Relaxed structures from a DFT study of cyclo[CH(SiCl2)CHCHCHCH] adsorbed on Si-terminated HfSi(210) (axes b < c < a)

They can include metastable forms and reference structures, such as a clean host or a free molecule. Learned potentials proposed many of the starting structures, and made any amorphous part.

A slab (C5Cl2H5Hf24Si25), relaxed in rev-vdW-DF2 with the first 20 atoms held:
61
Lattice="11.48 0 0 -4.7718 9.3161 0 0 0 22.5" pbc="T T F"
Si 0.788 1.233 6
Si 4.815 4.577 6
Si -1.598 5.891 6
Si 2.429 9.235 6
Hf 9.566 1.217 6.156
Hf 3.223 2.393 6.156
Hf 7.18 5.875 6.156
Hf 0.837 7.051 6.156
Hf 6.514 2.595 6.669
Hf 0.172 3.771 6.669
Hf 4.129 7.253 6.669
Hf -2.214 8.428 6.669
Si 4.923 0.411 6.825
Si 8.95 3.754 6.825
Si 2.537 5.069 6.825
Si 6.564 8.412 6.825
Si 2.329 3.303 8.543
Si 7.395 4.618 8.543
Si -0.057 7.961 8.543
Si 5.009 9.276 8.543
Hf 2.309 9.278 8.749
Hf 0.738 1.111 8.755
Hf 4.694 4.606 8.764
Hf -1.649 5.782 8.76
Hf 9.181 2.489 9.234
Hf 1.645 5.998 9.225
Hf 6.806 7.135 9.225
Hf 4.034 1.348 9.254
Si 0.074 3.765 9.342
Si 6.465 2.521 9.417
Si 4.078 7.171 9.384
Si -2.314 8.442 9.402
Hf 4.99 9.193 11.149
Hf 2.254 3.367 11.179
Hf 7.385 4.555 11.188
Hf -0.145 8.016 11.181
Si 2.541 7.971 11.23
Si -0.134 2.097 11.316
Si 4.972 3.342 11.384
Si -2.511 6.757 11.351
Hf -0.789 4.762 11.606
Hf 1.566 0.105 11.799
Hf 6.791 1.209 11.818
Hf 4.349 5.939 11.778
Si 9.082 2.599 12.004
Si 1.572 5.886 12.03
Si 6.694 7.179 11.969
Si 4.002 1.225 12.062
Si 4.597 8.866 13.667
H 2.397 0.173 14.38
Cl 7.358 0.417 14.384
Cl 4.154 6.706 14.353
C 1.32 0.331 14.506
H 1.167 2.585 14.512
C 0.68 1.625 14.678
C -4.368 8.658 14.829
H 7.308 7.59 14.898
C -0.608 1.435 15.097
C 5.824 9.298 15.164
H 10.135 2.209 15.302
H 5.299 8.905 16.047

A slab (C5Cl2H5Hf24Si25), relaxed in rev-vdW-DF2 with the first 20 atoms held:
61
Lattice="11.48 0 0 -4.7718 9.3161 0 0 0 22.5" pbc="T T F"
Si 0.788 1.233 6
Si 4.815 4.577 6
Si -1.598 5.891 6
Si 2.429 9.235 6
Hf 9.566 1.217 6.156
Hf 3.223 2.393 6.156
Hf 7.18 5.875 6.156
Hf 0.837 7.051 6.156
Hf 6.514 2.595 6.669
Hf 0.172 3.771 6.669
Hf 4.129 7.253 6.669
Hf -2.214 8.428 6.669
Si 4.923 0.411 6.825
Si 8.95 3.754 6.825
Si 2.537 5.069 6.825
Si 6.564 8.412 6.825
Si 2.329 3.303 8.543
Si 7.395 4.618 8.543
Si -0.057 7.961 8.543
Si 5.009 9.276 8.543
Hf 4.695 4.619 8.749
Hf 0.737 1.123 8.761
Hf -1.647 5.769 8.755
Hf 2.308 9.263 8.764
Hf 4.031 1.339 9.225
Hf 9.191 2.477 9.224
Hf 6.795 7.146 9.235
Hf 1.648 6.005 9.254
Si -2.311 8.422 9.342
Si 6.463 2.513 9.383
Si 0.072 3.783 9.402
Si 4.079 7.177 9.418
Hf 7.376 4.533 11.149
Si 4.927 3.312 11.23
Hf 2.241 3.356 11.18
Hf -0.132 8.023 11.179
Hf 4.999 9.211 11.188
Si -2.519 6.752 11.317
Si -0.125 2.096 11.351
Si 2.586 7.998 11.384
Hf 1.597 0.102 11.607
Hf 6.735 1.278 11.776
Hf -0.819 4.76 11.801
Hf 4.405 5.865 11.818
Si 3.958 1.226 12.03
Si 9.078 2.517 11.966
Si 6.697 7.254 12.005
Si 1.616 5.881 12.064
Si 6.987 4.195 13.665
Cl 6.537 2.035 14.35
H 0.027 4.746 14.377
Cl 4.98 5.068 14.386
C -1.047 4.923 14.504
H -1.162 7.179 14.512
C -1.666 6.228 14.675
C -1.98 3.949 14.828
H 9.676 2.878 14.895
C -2.957 6.059 15.096
C 8.223 4.611 15.164
H 7.798 6.845 15.3
H 7.689 4.226 16.045

A slab (C5Cl2H5Hf24Si25), relaxed in rev-vdW-DF2 with the first 20 atoms held:
61
Lattice="11.48 0 0 -4.7718 9.3161 0 0 0 22.5" pbc="T T F"
Si 0.788 1.233 6
Si 4.815 4.577 6
Si -1.598 5.891 6
Si 2.429 9.235 6
Hf 9.566 1.217 6.156
Hf 3.223 2.393 6.156
Hf 7.18 5.875 6.156
Hf 0.837 7.051 6.156
Hf 6.514 2.595 6.669
Hf 0.172 3.771 6.669
Hf 4.129 7.253 6.669
Hf -2.214 8.428 6.669
Si 4.923 0.411 6.825
Si 8.95 3.754 6.825
Si 2.537 5.069 6.825
Si 6.564 8.412 6.825
Si 2.329 3.303 8.543
Si 7.395 4.618 8.543
Si -0.057 7.961 8.543
Si 5.009 9.276 8.543
Hf 2.308 9.281 8.746
Hf 0.738 1.11 8.76
Hf 4.695 4.606 8.762
Hf -1.649 5.781 8.761
Hf 4.036 1.349 9.25
Hf 9.183 2.488 9.239
Hf 1.643 5.997 9.219
Hf 6.801 7.134 9.229
Si 0.076 3.767 9.342
Si 6.469 2.521 9.419
Si 4.076 7.172 9.378
Si -2.316 8.441 9.398
Hf 2.257 3.37 11.177
Hf 7.383 4.565 11.19
Hf -0.148 8.018 11.178
Si 2.537 7.969 11.219
Hf 4.995 9.183 11.155
Si -0.135 2.101 11.3
Si 4.976 3.345 11.381
Si -2.515 6.765 11.351
Hf -0.793 4.766 11.608
Hf 1.578 0.129 11.786
Hf 6.795 1.207 11.827
Hf 4.344 5.939 11.767
Si 4.017 1.229 12.05
Si 9.084 2.604 12.007
Si 1.567 5.885 12.017
Si 6.691 7.189 12.001
Si 4.607 8.785 13.664
H 2.281 0.938 14.274
Cl 4.002 6.687 14.338
Cl 7.359 0.437 14.373
H -0.164 1.963 14.41
C 1.369 0.375 14.491
C 0.109 0.928 14.61
H -2.6 7.638 14.992
C -3.45 8.318 14.968
C 5.89 9.214 15.13
C 6.757 8.036 15.375
H 6.404 7.087 15.772
H 10.002 0.223 15.951

A slab (C5Cl2H5Hf24Si25), relaxed in rev-vdW-DF2 with the first 20 atoms held:
61
Lattice="11.48 0 0 -4.7718 9.3161 0 0 0 22.5" pbc="T T F"
Si 0.788 1.233 6
Si 4.815 4.577 6
Si -1.598 5.891 6
Si 2.429 9.235 6
Hf 9.566 1.217 6.156
Hf 3.223 2.393 6.156
Hf 7.18 5.875 6.156
Hf 0.837 7.051 6.156
Hf 6.514 2.595 6.669
Hf 0.172 3.771 6.669
Hf 4.129 7.253 6.669
Hf -2.214 8.428 6.669
Si 4.923 0.411 6.825
Si 8.95 3.754 6.825
Si 2.537 5.069 6.825
Si 6.564 8.412 6.825
Si 2.329 3.303 8.543
Si 7.395 4.618 8.543
Si -0.057 7.961 8.543
Si 5.009 9.276 8.543
Hf 2.303 9.287 8.742
Hf 0.73 1.118 8.76
Hf 4.689 4.614 8.75
Hf -1.651 5.776 8.751
Hf 4.028 1.341 9.238
Hf 1.641 5.991 9.229
Hf 6.795 7.15 9.238
Hf 9.172 2.472 9.26
Si 4.07 7.185 9.338
Si -2.316 8.432 9.343
Si 6.452 2.527 9.405
Si 0.062 3.78 9.39
Hf 2.269 3.351 11.183
Hf 7.35 4.575 11.205
Si 2.543 7.928 11.21
Hf -0.145 8.017 11.169
Hf 4.945 9.18 11.22
Si -0.112 2.103 11.314
Si -2.547 6.787 11.279
Si 4.96 3.319 11.364
Hf 1.588 0.104 11.623
Hf 4.376 5.906 11.616
Hf 6.777 1.202 11.752
Hf -0.771 4.852 11.76
Si 9.095 2.691 11.97
Si 6.649 7.253 12.03
Si 3.98 1.211 12.051
Si 1.662 5.873 12.068
C 8.575 0.518 13.478
H 4.434 8.926 13.596
C 9.129 1.909 13.771
Si 7.865 4.412 13.839
C 7.252 0.502 14.056
H 1.834 8.937 14.083
H 10.15 1.932 14.175
Cl -1.381 5.04 14.286
C 6.876 1.763 14.49
C 8.081 2.665 14.613
H 5.906 1.988 14.935
Cl 6.908 5.518 15.375
H 8.369 2.77 15.678
